Relaxed surfaces of Y3GaO6 (Cmc21)

Miller indices refer to the conventional cell with roughly a = 8.8 Å, b = 11.1 Å, c = 5.4 Å. A slab's termination, or an adsorbate's site, needn't be the most stable one. Unless it was free, the lattice is the bulk crystal's, which may come from another functional.

A (010) slab (4 Ga, 24 O and 12 Y atoms), relaxed in r2SCAN:
40
Lattice="5.4031 0 0 0 8.845 0 0 0 26.0253" pbc="T T F"
O 1.352 1.496 7.769
O 1.352 7.349 7.769
O 1.161 4.422 8.108
Y 2.418 0 8.635
Y 5.4 2.67 8.702
Y 5.4 6.175 8.702
Ga 2.278 4.422 9.561
O 4.08 4.422 9.663
O 3.985 1.39 9.968
O 3.985 7.455 9.968
O 1.339 3.045 10.484
O 1.339 5.8 10.484
O 1.34 0 10.668
Ga 4.906 0 10.783
Y 2.462 1.706 11.854
Y 0.031 4.422 11.885
Y 2.462 7.139 11.854
O 4.154 0 12.502
O 3.944 3.001 12.789
O 3.944 5.844 12.789
O 1.243 3.001 13.236
O 1.243 5.844 13.236
O 1.452 0 13.523
Y 2.732 4.422 14.14
Y 5.164 1.706 14.172
Y 5.164 7.139 14.172
Ga 2.204 0 15.242
O 4.042 0 15.357
O 4.041 3.045 15.542
O 4.041 5.8 15.542
O 1.283 1.39 16.057
O 1.283 7.455 16.057
O 1.378 4.422 16.363
Ga 4.98 4.422 16.464
Y 2.698 2.67 17.323
Y 2.698 6.175 17.323
Y 5.119 0 17.39
O 3.863 4.422 17.917
O 4.054 1.496 18.256
O 4.054 7.349 18.256

A (010) slab with OH added as an adsorbate (4 Ga, 1 H, 25 O and 12 Y atoms, net moment 1 μB), relaxed in r2SCAN with the first 26 atoms held:
42
Lattice="5.4031 0 0 0 8.845 0 0 0 26.0253" pbc="T T F"
O 1.352 1.496 6.519
O 1.352 7.349 6.519
O 1.161 4.422 6.858
Y 2.418 0 7.385
Y 5.4 2.67 7.452
Y 5.4 6.175 7.452
Ga 2.278 4.422 8.311
O 4.08 4.422 8.413
O 3.985 1.39 8.718
O 3.985 7.455 8.718
O 1.339 3.045 9.234
O 1.339 5.8 9.234
O 1.34 0 9.418
Ga 4.906 0 9.533
Y 2.462 1.706 10.604
Y 0.031 4.422 10.635
Y 2.462 7.139 10.604
O 4.154 0 11.252
O 3.944 3.001 11.539
O 3.944 5.844 11.539
O 1.243 3.001 11.986
O 1.243 5.844 11.986
O 1.452 0 12.273
Y 5.164 1.706 12.922
Y 2.732 4.422 12.89
Y 5.164 7.139 12.922
Ga 2.248 0.034 13.968
O 4.079 0.004 14.122
O 3.991 3.019 14.329
O 4.061 5.791 14.324
O 1.282 1.478 14.64
O 1.318 7.482 14.805
O 1.345 4.432 15.248
Ga 4.939 4.362 15.251
Y 2.529 2.63 16.14
Y 2.76 6.234 16.086
Y 5.38 0.042 16.174
O 3.817 4.408 16.709
O 3.97 7.624 17.02
O 4.317 1.748 17.052
O 1.81 0.762 17.253
H 2.532 0.265 17.661

A (010) slab (4 Ga, 24 O and 12 Y atoms), relaxed in r2SCAN with the first 26 atoms held:
40
Lattice="5.4031 0 0 0 8.845 0 0 0 26.0253" pbc="T T F"
O 1.352 1.496 6.519
O 1.352 7.349 6.519
O 1.161 4.422 6.858
Y 2.418 0 7.385
Y 5.4 2.67 7.452
Y 5.4 6.175 7.452
Ga 2.278 4.422 8.311
O 4.08 4.422 8.413
O 3.985 1.39 8.718
O 3.985 7.455 8.718
O 1.339 3.045 9.234
O 1.339 5.8 9.234
O 1.34 0 9.418
Ga 4.906 0 9.533
Y 2.462 1.706 10.604
Y 0.031 4.422 10.635
Y 2.462 7.139 10.604
O 4.154 0 11.252
O 3.944 3.001 11.539
O 3.944 5.844 11.539
O 1.243 3.001 11.986
O 1.243 5.844 11.986
O 1.452 0 12.273
Y 5.164 1.706 12.922
Y 2.732 4.422 12.89
Y 5.164 7.139 12.922
Ga 2.205 8.833 14
O 4.047 0.013 14.091
O 4.013 3.07 14.286
O 4.055 5.812 14.322
O 1.333 1.382 14.823
O 1.204 7.441 14.76
O 1.369 4.393 15.161
Ga 4.969 4.383 15.255
Y 2.634 6.188 16.008
Y 2.754 2.642 16.121
Y 5.099 8.832 16.135
O 3.835 4.512 16.702
O 4.489 1.786 16.832
O 3.454 7.829 16.909
